Relaxed structures: amorphous Si oxynitride with 56% N

A learned potential made each cell by melting and quenching, and DFT then relaxed it at 0 K.

A cell of the glass, with its volume free (N34O27Si39), relaxed in r2SCAN+rVV10:
100
Lattice="10.5538 0 0 0 10.5538 0 0 0 10.5538" pbc="T T T"
Si 8.378 8.836 0.019
N 2.241 10.154 0.314
Si 4.933 4.492 0.429
N 7.673 7.244 0.369
N 3.189 4.66 0.507
O 9.956 8.844 0.491
Si 3.623 9.12 0.462
Si 10.189 1.971 0.583
O 7.462 9.984 0.737
Si 2.311 3.191 0.806
O 0.43 6.276 0.808
N 0.534 3.441 0.888
O 3.563 7.583 1.012
O 4.744 10.022 1.207
Si 0.059 7.737 1.463
Si 0.1 4.908 1.632
Si 5.047 2.484 1.683
Si 1.391 10.228 1.798
Si 6.238 10.248 1.757
N 0.288 0.989 1.874
Si 8.117 6.507 1.931
N 3.381 2.217 1.962
N 5.563 4.15 1.979
N 8.98 4.945 2.078
N 1.343 8.53 2.114
N 6.162 1.378 2.246
O 8.654 1.764 2.545
N 9.352 7.505 2.557
O 1.232 4.903 2.881
O 6.378 9.164 2.931
N 6.879 6.491 3.248
N 2.245 10.419 3.253
Si 10.062 1.559 3.352
Si 7.294 1.967 3.423
Si 6.146 4.866 3.431
Si 3.09 1.294 3.456
Si 2.006 8.704 3.684
Si 8.953 4.427 3.771
N 7.367 3.674 3.926
N 10.191 3.183 4.001
Si 1.229 3.807 4.106
Si 6.906 8.149 4.093
O 2.167 2.462 4.154
Si 9.647 7.491 4.235
O 4.444 0.793 4.282
O 4.922 4.834 4.496
N 3.29 8.112 4.51
O 9.911 0.469 4.553
N 7.232 0.658 4.553
O 9.384 5.827 4.61
N 0.596 8.193 4.603
N 8.458 8.647 4.736
Si 5.684 10.539 5.031
Si 8.586 10.359 5.298
O 1.635 4.618 5.431
N 6.018 8.816 5.42
O 1.745 10.224 6.045
Si 4.918 5.008 6.114
Si 3.412 7.672 6.062
Si 1.019 8.734 6.13
O 5.606 0.713 6.493
N 4.672 6.623 6.515
O 6.375 4.565 6.617
O 1.727 2.364 6.812
Si 2.194 3.913 6.783
O 3.817 4.005 6.77
O 10.188 9.031 6.883
N 8.474 0.477 7.009
O 8.473 7.03 7.03
N 1.947 7.556 6.961
Si 5.718 7.943 6.967
O 4.316 8.984 7.094
Si 1.812 0.792 7.204
O 8.96 4.291 7.196
Si 6.898 0.939 7.462
Si 7.395 4.09 7.765
Si 9.361 8.113 7.91
O 1.608 4.858 7.954
Si 9.007 5.752 7.961
N 6.911 2.531 8.191
Si 1.43 6.472 8.204
N 3.161 0.569 8.265
N 0.684 0.433 8.45
N 6.413 7.84 8.434
Si 4.442 10.038 8.379
N 10.319 6.728 8.509
Si 9.504 0.339 8.628
N 5.909 0.348 8.868
N 7.63 5.304 8.964
N 8.788 9.295 8.968
Si 5.91 1.936 9.373
O 2.425 6.798 9.425
O 4.148 8.957 9.526
Si 2.024 0.648 9.56
Si 6.648 6.64 9.56
N 9.284 1.45 9.905
O 2.157 2.175 10.092
N 5.155 5.916 10.138
N 5.177 2.823 10.502
Si 3.461 6.312 10.531

A cell of the glass, with its volume free (N34O27Si39), relaxed in r2SCAN+rVV10:
100
Lattice="10.5219 0 0 0 10.5219 0 0 0 10.5219" pbc="T T T"
N 6.059 3.811 0.121
Si 2.552 4.118 0.057
N 1.283 5.266 0.111
Si 5.185 7.959 0.137
N 8.531 0.279 0.308
N 3.759 5.266 0.348
Si 7.615 6.376 0.359
Si 2.559 6.498 0.601
N 8.025 8.025 0.597
O 5.765 1.03 0.929
Si 9.504 1.579 0.888
N 2.691 2.95 1.292
Si 7.295 0.817 1.404
N 8.058 2.406 1.483
Si 6.872 3.708 1.606
N 7.438 5.37 1.847
O 5.405 8.038 1.759
Si 8.34 8.73 2.098
N 0.196 1.194 2.175
Si 1.663 1.989 2.216
N 1.95 6.741 2.2
O 9.904 9.183 2.189
O 7.365 10.066 2.433
Si 3.843 3.14 2.739
N 5.618 3.229 2.816
O 4.267 10.296 2.835
Si 4.982 8.868 3.06
Si 0.106 10.215 3.186
N 8.019 7.654 3.343
N 2.792 1.799 3.447
O 3.271 4.545 3.367
Si 1.927 5.47 3.415
Si 7.73 5.986 3.435
Si 2.214 7.941 3.413
N 1.713 9.596 3.384
O 0.635 4.515 3.56
O 3.79 7.984 3.657
Si 3.035 0.13 3.876
O 7.772 1.999 4.019
Si 6.33 2.649 4.329
O 5.941 8.976 4.329
N 8.522 4.79 4.379
O 5.27 1.49 4.672
N 2.033 6.69 4.706
O 10.258 7.744 4.709
N 9.773 10.474 4.65
Si 7.112 7.968 4.782
Si 10.093 4.264 4.871
N 6.662 6.334 4.924
Si 8.982 1.511 5.093
N 10.058 2.72 5.424
N 3.277 10.441 5.545
Si 9.627 8.994 5.614
N 6.237 3.713 5.702
Si 7.39 4.998 5.684
Si 4.54 1.024 6.009
O 0.022 5.426 5.968
Si 0.643 6.955 5.981
N 7.92 8.812 6.031
O 3.928 5.127 6.114
Si 3.167 6.523 6.083
O 4.211 7.744 6.272
N 7.915 1.059 6.353
Si 4.858 3.955 6.719
Si 3.999 9.297 6.655
N 3.966 2.455 6.791
Si 7.111 10.128 6.844
N 5.409 10.251 6.759
N 0.158 8.457 6.881
O 1.949 6.651 7.109
O 8.056 5.101 7.191
Si 8.277 1.347 7.978
O 9.886 1.349 8.132
O 3.213 9.349 8.061
O 1.827 1.54 8.406
Si 3.339 2.229 8.377
N 5.272 4.299 8.366
Si 8.486 4.3 8.525
N 7.483 10.492 8.483
O 10.286 3.969 8.582
Si 0.004 8.361 8.562
N 7.672 2.799 8.675
Si 0.423 2.296 8.812
O 0.199 6.79 8.91
O 9.052 8.726 8.98
O 2.703 3.591 9.066
N 4.803 1.668 9.164
Si 6.014 2.933 9.193
O 1.096 9.142 9.534
Si 2.711 9.189 9.583
Si 10.443 5.436 9.657
Si 7.849 9.449 9.84
Si 5.19 5.12 9.942
N 8.716 5.341 9.89
N 5.873 9.365 9.998
N 6.048 6.563 10.106
Si 4.978 0.299 10.205
O 0.102 2.309 10.427
N 3.388 7.824 10.383
O 3.373 10.445 10.421

A cell of the glass, with its volume free (N34O27Si39), relaxed in r2SCAN+rVV10:
100
Lattice="10.4736 0 0 0 10.4736 0 0 0 10.4736" pbc="T T T"
O 2.065 2.551 0.186
N 7.273 4.045 0.202
O 5.495 0.621 0.4
Si 8.65 3.041 0.359
Si 6.797 5.693 0.482
O 8.192 6.534 0.504
Si 0.835 9.169 0.49
N 0.244 7.413 0.628
Si 1.127 3.795 0.717
Si 2.083 1.07 0.861
Si 9.677 0.571 1.113
N 8.257 1.505 1.138
N 4.856 3.38 1.145
N 9.946 3.705 1.3
O 6.808 8.994 1.364
Si 4.876 1.674 1.541
O 0.604 1.262 1.594
Si 9.38 6.722 1.608
Si 5.328 7.8 1.656
O 1.964 4.592 1.834
N 5.729 6.163 1.845
N 3.383 0.904 1.991
N 1.564 9.276 2.113
N 9.552 9.707 2.132
Si 7.989 9.258 2.529
Si 5.186 4.501 2.628
Si 3.094 9.783 2.643
Si 7.58 1.56 2.741
O 5.967 1.699 2.743
O 8.376 7.667 2.783
N 4.473 8.688 2.803
Si 9.752 3.89 2.981
N 9.493 5.644 3.026
Si 0.347 9.506 3.323
N 8.571 2.704 3.505
Si 2.114 4.489 3.465
N 7.591 10.451 3.63
N 3.809 4.185 3.688
N 6.443 4.382 3.694
N 0.729 3.418 3.867
O 1.752 6.029 3.89
O 0.552 0.426 4.123
Si 9.136 6.89 4.253
N 10.449 8.106 4.256
O 2.878 9.681 4.298
Si 4.365 9.052 4.539
Si 0.626 1.901 4.794
O 5.227 10.347 4.916
Si 1.046 6.952 4.983
Si 6.852 5.172 5.067
N 7.638 6.815 5.126
Si 6.789 0.127 5.168
Si 8.336 2.613 5.207
Si 4.244 4.116 5.395
O 4.665 7.846 5.517
O 7.097 1.657 5.595
O 9.727 1.942 5.681
O 1.89 2.025 5.793
N 8.195 4.204 5.777
O 2.687 4.511 5.883
N 10.174 6.261 5.868
N 5.345 5.31 5.97
O 2.139 7.473 5.991
O 4.604 2.742 6.226
N 7.287 9.525 6.355
Si 9.581 4.777 6.549
Si 7.499 7.829 6.491
Si 4.953 6.774 6.727
Si 1.943 3.344 6.775
N 0.386 3.822 7.172
O 6.338 7.229 7.437
Si 2.317 7.755 7.561
N 8.817 8.141 7.621
Si 9.916 6.902 7.725
O 2.236 9.326 7.675
Si 4.261 2.304 7.816
O 8.979 0.54 7.855
Si 8.085 9.698 7.88
N 3.805 7.004 7.978
O 2.897 3.228 8.064
N 9.225 5.392 8.16
N 3.975 0.762 8.276
O 1.117 1.098 8.261
N 0.976 7.139 8.44
Si 2.486 0.165 8.585
O 5.43 2.953 8.788
Si 10.284 4.134 8.752
Si 10.117 1.036 8.891
O 7.062 9.719 9.168
N 9.588 2.657 9.403
Si 4.307 6.834 9.619
N 5.479 5.567 9.797
N 0.906 4.82 9.861
Si 1.259 6.466 10.012
Si 5.602 3.836 10.097
N 10.034 10.256 10.14
N 2.165 10.145 10.258
O 2.839 6.695 10.384
Si 5.991 9.649 10.352
N 5.009 8.225 10.462

A cell of the glass, with its volume free (N34O27Si39), relaxed in r2SCAN+rVV10:
100
Lattice="10.6329 0 0 0 10.6329 0 0 0 10.6329" pbc="T T T"
Si 8.855 2.891 0.136
Si 3.13 3.688 0.14
N 8.501 7.203 0.302
Si 2.835 0.756 0.568
Si 1.478 8.896 0.791
N 9.445 1.485 0.922
O 4.265 0.078 0.965
N 2.772 2.327 1.131
Si 1.193 5.966 1.091
N 1.456 10.592 1.295
Si 8.541 0.033 1.367
N 8.194 3.833 1.433
N 2.246 4.65 1.359
Si 5.499 9.799 1.405
Si 6.731 4.801 1.507
N 2.029 7.417 1.595
N 6.949 10.373 1.646
O 10.35 5.791 1.769
N 5.073 8.223 1.791
Si 8.914 6.629 1.894
Si 0.155 1.017 1.95
N 7.258 6.238 2.276
Si 2.234 3.269 2.427
Si 3.562 7.454 2.392
N 6.057 3.902 2.776
N 9.714 10.587 2.827
N 0.757 2.437 2.864
N 4.516 6.106 2.907
Si 5.962 7.16 2.878
Si 7.729 3.324 3.015
O 7.375 1.78 3.317
O 9.247 7.414 3.265
O 3.351 3.644 3.571
Si 4.721 4.561 3.637
O 3.344 8.428 3.649
N 0.731 8.684 4.036
N 8.928 3.918 4.123
Si 10.497 3.084 4.165
Si 10.201 9.939 4.358
O 2.734 0.105 4.544
N 6.176 7.693 4.501
Si 10.118 7.627 4.617
Si 2.267 9.138 4.6
O 6.871 10.475 4.628
Si 6.544 1.426 4.677
O 0.919 4.07 4.922
N 4.942 1.913 5.265
N 9.86 2.003 5.321
N 5.362 4.802 5.262
Si 6.149 9.22 5.345
N 9.193 8.885 5.384
O 10.558 6.381 5.544
Si 3.852 0.638 5.624
O 0.488 10.618 5.585
Si 8.681 3.14 5.694
Si 5.962 6.392 5.7
O 4.714 9.882 5.739
N 7.146 2.563 5.796
O 2.544 5.842 5.839
Si 1.027 5.26 6.003
O 2.523 8.459 6.058
Si 5.688 3.349 6.217
O 7.46 6.295 6.426
Si 10.339 0.995 6.577
Si 3.165 7.102 6.655
N 4.861 7.123 6.785
N 6.855 9.047 6.91
O 3.157 1.103 7.012
Si 8.601 9.288 6.96
O 9.08 0.193 7.253
N 9.109 3.555 7.278
N 0.873 4.769 7.654
N 0.644 1.785 7.795
N 6.042 3.867 7.866
Si 7.946 6.881 7.887
Si 5.612 8.269 7.885
Si 2.053 0.827 8.162
Si 10.584 3.372 8.189
N 9.095 8.18 8.228
O 1.729 9.851 8.17
Si 7.821 3.964 8.289
N 2.497 7.094 8.259
O 4.34 9.103 8.461
Si 1.778 5.639 8.848
Si 2.766 8.731 8.784
N 8.222 5.518 8.858
N 6.589 7.423 8.931
O 2.794 4.441 9.368
O 2.725 1.096 9.6
Si 5.927 3.693 9.619
N 7.52 2.931 9.65
O 10.139 3.399 9.778
Si 9.297 8.436 9.995
O 0.89 6.015 10.126
Si 7.245 6.354 10.054
O 4.633 3.122 10.352
O 2.722 8.983 10.37
N 6.128 5.172 10.608
O 0.189 8.45 10.584
O 8.785 9.855 10.555

A cell of the glass, with its volume free (N34O27Si39), relaxed in r2SCAN+rVV10:
100
Lattice="10.4949 0 0 0 10.4949 0 0 0 10.4949" pbc="T T T"
Si 3.567 2.22 0.134
O 8.101 10.28 0.099
O 2.882 0.721 0.295
N 5.314 1.927 0.445
O 9.975 4.649 0.532
N 2.995 8.43 0.895
Si 1.584 7.471 0.985
O 3.15 3.473 1.102
O 5.379 6.774 1.187
Si 3.064 10.053 1.42
Si 6.074 5.267 1.611
Si 8.138 9.829 1.642
O 1.866 6.044 1.722
Si 4.415 7.943 1.692
O 7.722 5.042 1.787
Si 5.546 1.062 1.895
Si 9.207 4.432 1.947
O 0.526 8.33 1.869
N 7.851 8.258 1.966
N 4.819 9.818 1.958
N 9.638 0.081 2.225
N 7.159 0.727 2.316
O 9.042 2.874 2.352
Si 3.736 3.448 2.612
Si 8.662 1.383 2.818
N 4.139 1.78 2.845
N 2.068 10.344 2.787
N 5.122 4.42 2.851
Si 0.44 9.665 2.874
O 10.284 5.051 3.044
Si 1.387 5.384 3.141
O 6.35 6.342 3.352
Si 7.424 7.627 3.395
N 4.048 7.851 3.354
N 2.402 4.038 3.606
Si 5.01 9.242 3.73
Si 3.102 0.786 3.853
Si 5.576 5.257 4.328
O 1.721 6.539 4.281
N 6.477 8.706 4.35
O 8.791 1.207 4.404
O 8.491 6.894 4.393
N 0.053 9.372 4.587
N 4.351 10.445 4.642
Si 3.242 7.145 4.671
N 2.128 1.565 4.978
Si 2.187 3.291 5.141
N 4.261 5.895 5.299
Si 9.285 10.459 5.307
N 6.824 4.749 5.445
N 5.931 2.03 5.719
Si 7.988 6.077 5.716
N 2.793 8.39 5.743
N 0.616 3.209 5.789
Si 1.08 8.648 5.825
Si 6.771 8.756 6.038
O 8.126 9.67 6.046
Si 5.136 0.648 6.067
Si 9.728 3.886 6.222
Si 0.999 1.422 6.29
N 9.516 5.532 6.337
O 10.001 0.845 6.449
Si 6.758 3.249 6.428
N 3.28 3.594 6.473
N 8.449 2.966 6.626
N 7.266 7.25 6.724
Si 3.81 5.191 6.837
N 5.435 9.464 6.796
O 1.37 10.037 6.772
Si 3.655 9.456 7.048
N 3.811 0.725 7.144
N 0.359 7.852 7.32
O 2.65 6.155 7.523
Si 3.233 2.248 7.673
Si 10.185 6.255 7.781
N 1.577 1.821 7.855
O 5.057 5.243 7.883
Si 8.219 2.323 8.201
Si 1.061 9.247 8.239
O 8.048 0.727 8.254
N 6.698 3.068 8.323
Si 7.656 7.337 8.384
N 2.761 8.811 8.452
O 0.453 4.964 8.554
O 8.368 8.733 8.623
O 8.868 6.321 8.748
Si 2.659 7.144 8.848
Si 0.526 1.572 9.142
N 9.597 2.595 9.139
N 3.941 2.841 9.089
Si 8.79 10.144 9.18
N 0.073 10.344 9.188
O 6.356 7.079 9.272
Si 5.279 5.872 9.4
Si 5.619 3.091 9.643
Si 0.06 3.887 9.748
O 3.823 6.502 9.737
O 1.299 7.183 9.866
O 1.193 2.711 10.202
N 5.759 4.633 10.468

A cell of the glass, with its volume free (N34O25Si38), relaxed in r2SCAN+rVV10:
97
Lattice="10.2607 0 0 0 10.2607 0 0 0 10.2607" pbc="T T T"
Si 6.957 5.417 0.132
N 2.112 8.544 0.103
Si 5.799 8.147 0.197
N 4.432 7.032 0.31
Si 3.743 2.046 0.382
O 9.643 7.55 0.365
N 5.493 1.979 0.591
N 7.106 7.072 0.623
Si 1.638 10.133 0.722
N 8.324 0.527 0.99
O 3.03 3.425 1.01
Si 2.933 7.355 1.093
N 3.12 0.681 1.238
O 2.194 5.883 1.239
Si 6.57 0.661 1.278
N 5.712 9.37 1.393
Si 8.552 7.354 1.538
N 6.291 4.634 1.666
O 0.499 9.788 1.834
Si 2.083 4.401 1.924
Si 5.841 2.921 2.042
Si 9.239 10.099 2.34
N 0.407 3.905 2.397
O 8.955 6.046 2.432
N 8.447 8.619 2.638
N 3.3 7.901 2.656
N 6.772 1.574 2.751
Si 4.838 8.706 2.806
Si 3.528 1.104 2.885
N 4.477 2.592 3.091
Si 5.962 5.738 3.121
Si 10.103 5.285 3.332
N 1.946 1.371 3.44
N 5.983 7.507 3.407
N 2.417 4.096 3.618
Si 1.223 2.912 3.658
O 4.558 5.211 3.702
O 1.067 6.361 3.659
N 4.567 10.185 3.656
N 9.662 0.512 3.903
Si 2.174 7.526 3.954
Si 7.438 8.323 3.992
O 1.175 8.771 3.979
Si 6.039 0.754 4.074
Si 1.076 0.101 4.174
Si 3.93 3.78 4.187
O 6.94 5.129 4.234
N 7.184 9.881 4.681
N 9.38 4.813 4.847
O 8.179 7.331 5.041
O 0.546 2.715 5.094
Si 8.606 0.463 5.256
O 5.8 1.743 5.288
Si 8.02 5.736 5.259
O 3.086 7.413 5.312
O 1.923 0.07 5.584
Si 9.549 3.379 5.829
N 3.84 3.288 5.896
N 8.459 2.012 6.042
O 9.334 9.662 6.298
O 5.241 8.58 6.549
Si 4.964 2.184 6.574
N 4.754 5.69 6.614
Si 4.141 7.34 6.559
O 7.458 5.486 6.745
O 1.798 4.879 6.803
Si 3.406 4.608 6.918
Si 1.389 0.202 7.044
O 4.487 0.757 7.324
O 9.458 4.049 7.305
N 6.162 3.12 7.444
Si 6.131 4.891 7.419
O 6.927 0.465 7.522
N 1.026 1.681 7.484
Si 7.537 2.001 7.531
Si 5.582 9.794 7.621
Si 9.553 8.937 7.731
N 1.033 8.984 7.798
O 8.95 7.465 8.03
N 3.424 7.393 8.115
Si 1.614 4.941 8.49
N 3.317 4.742 8.697
Si 1.906 7.883 8.767
Si 9.35 3.75 8.912
N 0.932 6.427 8.897
O 8.943 9.848 8.889
Si 1.418 2.113 9.014
N 8.519 2.24 8.98
N 5.91 5.494 9.011
O 5.772 9.008 9.046
Si 4.284 6.114 9.1
O 3.053 1.988 9.186
N 0.771 3.696 9.311
Si 9.532 6.588 9.307
N 8.595 5.126 9.663
Si 9.21 0.87 9.829
N 0.669 1.013 10.105
